Relaxed surfaces of LaOBr (P4/nmm)

Miller indices refer to the conventional cell with roughly a = 4.2 Å, c = 7.6 Å. A slab's termination, or an adsorbate's site, needn't be the most stable one. Unless it was free, the lattice is the bulk crystal's, which may come from another functional.

A (101) slab (10 Br, 10 La and 10 O atoms), relaxed in r2SCAN:
30
Lattice="4.143 0 0 0 8.69 0 0 0 33.0651" pbc="T T F"
Br 3.107 0.756 7.823
O 3.107 6.115 8.421
La 1.036 7.2 8.854
La 3.107 4.162 9.624
O 1.036 5.174 10.134
Br 1.036 1.848 10.717
Br 3.107 7.609 11.431
O 3.107 4.263 11.993
La 1.036 5.313 12.561
La 3.107 2.208 13.231
O 1.036 3.275 13.812
Br 1.036 8.564 14.306
Br 3.107 5.67 15.107
O 3.107 2.273 15.627
La 1.036 3.33 16.2
La 3.107 0.224 16.865
O 1.036 1.281 17.438
Br 1.036 6.574 17.958
Br 3.107 3.68 18.759
O 3.107 0.278 19.253
La 1.036 1.346 19.834
La 3.107 6.931 20.504
O 1.036 7.98 21.072
Br 1.036 4.635 21.634
Br 3.107 1.706 22.349
O 3.107 7.07 22.931
La 1.036 8.082 23.441
La 3.107 5.044 24.211
O 1.036 6.129 24.644
Br 1.036 2.798 25.242

A (111) slab (10 Br, 10 La and 10 O atoms), relaxed in r2SCAN:
30
Lattice="5.859 0 0 2.9295 8.1813 0 0 0 28.4557" pbc="T T F"
Br 2.93 2.091 7.898
La 5.859 0.809 8.302
O 4.268 7.385 8.912
O 7.45 7.385 8.912
Br 5.859 4.099 9.081
La 2.93 5.614 9.676
La 5.859 7.766 10.546
Br 5.859 1.108 11.287
O 4.385 6.105 11.494
O 7.333 6.105 11.494
Br 2.93 3.045 11.795
La 5.859 4.463 12.405
La 2.93 6.678 13.309
Br 5.859 8.11 13.804
O 4.393 5.034 14.228
O 7.325 5.034 14.228
Br 5.859 1.959 14.652
La 2.93 3.39 15.147
La 5.859 5.606 16.05
Br 2.93 7.024 16.661
O 1.474 3.964 16.962
O 4.385 3.964 16.962
Br 2.93 0.779 17.169
La 5.859 2.303 17.909
La 2.93 4.455 18.78
Br 5.859 5.969 19.375
O 1.591 2.683 19.544
O 4.268 2.683 19.544
La 2.93 1.079 20.154
Br 2.93 7.978 20.557

A (311) slab (20 Br, 20 La and 20 O atoms), relaxed in r2SCAN:
60
Lattice="8.69 0 0 -2.7645 11.6846 0 0 0 28.5527" pbc="T T F"
Br 1.732 5.977 7.038
O 8.201 -0.001 8.014
La 3.567 10.823 8.319
La 2.597 3.835 8.934
Br -1.69 8.818 8.942
Br 5.474 2.141 8.951
O 3.204 8.694 9.211
O 0.806 2.694 9.268
La 1.316 7.579 9.657
La 0.587 0.368 9.862
Br 4.85 5.592 10.224
O 1.471 5.216 10.35
O 4.428 10.968 10.448
Br 0.976 10.706 10.465
La -0.53 3.888 10.821
La 4.492 8.695 11.161
O 8.155 1.734 11.646
Br 2.964 2.287 11.658
O 2.402 7.61 11.714
Br -0.918 7.033 11.95
La 6.134 0.553 12.128
La 2.516 5.376 12.564
Br -1.836 10.482 12.791
O 0.488 4.155 12.949
O 3.428 10.004 12.971
Br 5.849 3.667 13.193
La 1.394 8.87 13.488
La 0.553 1.919 13.81
Br 4.849 7.082 14.058
O 7.213 0.737 14.25
O 1.477 6.607 14.302
Br 3.841 0.263 14.495
La -0.553 5.426 14.743
La 4.532 10.159 15.065
Br 2.841 3.677 15.36
O -0.488 3.19 15.604
O 2.497 9.025 15.582
Br -0.928 8.548 15.762
La 6.174 1.969 15.989
La 2.556 6.792 16.424
Br 0.918 0.312 16.603
O 3.523 11.42 16.839
Br 5.726 5.058 16.895
O 0.535 5.611 16.907
La 1.434 10.334 17.392
La 0.53 3.457 17.732
O 1.497 8.061 18.105
Br 4.95 8.323 18.088
O 7.219 2.129 18.203
Br 3.84 1.753 18.329
La -0.587 6.976 18.691
La 4.61 11.45 18.896
O -0.806 4.651 19.284
O 2.721 10.335 19.341
La 6.093 3.509 19.618
Br 3.216 5.204 19.601
Br -1.074 10.211 19.61
La 2.359 8.206 20.233
O 0.489 7.346 20.539
Br 6.958 1.367 21.515

A (213) slab (16 Br, 16 La and 16 O atoms), relaxed in r2SCAN:
48
Lattice="9.2639 0 0 -1.8528 9.4471 0 0 0 26.9601" pbc="T T F"
Br 4.205 7.523 7.825
O 6.917 1.28 8.059
La 6.716 9.237 8.245
Br 1.296 5.048 8.533
O 0.256 1.683 8.766
La 7.932 3.298 8.778
Br 0.456 8.655 9.249
La 5.075 0.901 9.431
O 3.421 2.416 9.491
Br 6.979 6.256 9.822
O 6.05 3.001 10.146
La 4.136 4.488 10.156
La 1.5 1.985 10.715
O -0.463 3.476 10.923
Br 7.793 0.144 11.124
Br 3.193 7.365 11.453
O 2.34 4.072 11.629
La 0.473 5.562 11.632
La 6.951 3.117 12.371
O 5.095 4.641 12.359
Br 4.202 1.295 12.482
Br -0.457 8.462 12.938
O 7.863 5.194 13.092
La 6.018 6.699 13.142
La 3.246 4.202 13.818
O 1.4 5.707 13.868
Br 0.457 2.439 14.022
Br 6.915 0.159 14.478
O 4.169 6.261 14.601
La 2.312 7.784 14.589
La -0.473 5.339 15.329
O 6.924 6.829 15.331
Br 6.07 3.536 15.507
Br 3.323 1.31 15.836
O 0.463 7.426 16.037
La -1.5 8.916 16.245
La 5.128 6.413 16.804
O 3.214 7.9 16.814
Br 2.285 4.645 17.138
La 6.041 0.553 17.529
O 5.843 8.486 17.469
Br 8.808 2.246 17.711
La 1.332 7.603 18.182
O -0.256 9.219 18.194
Br 7.967 5.853 18.427
La 2.548 1.664 18.715
O 4.2 0.175 18.901
Br 5.059 3.378 19.135
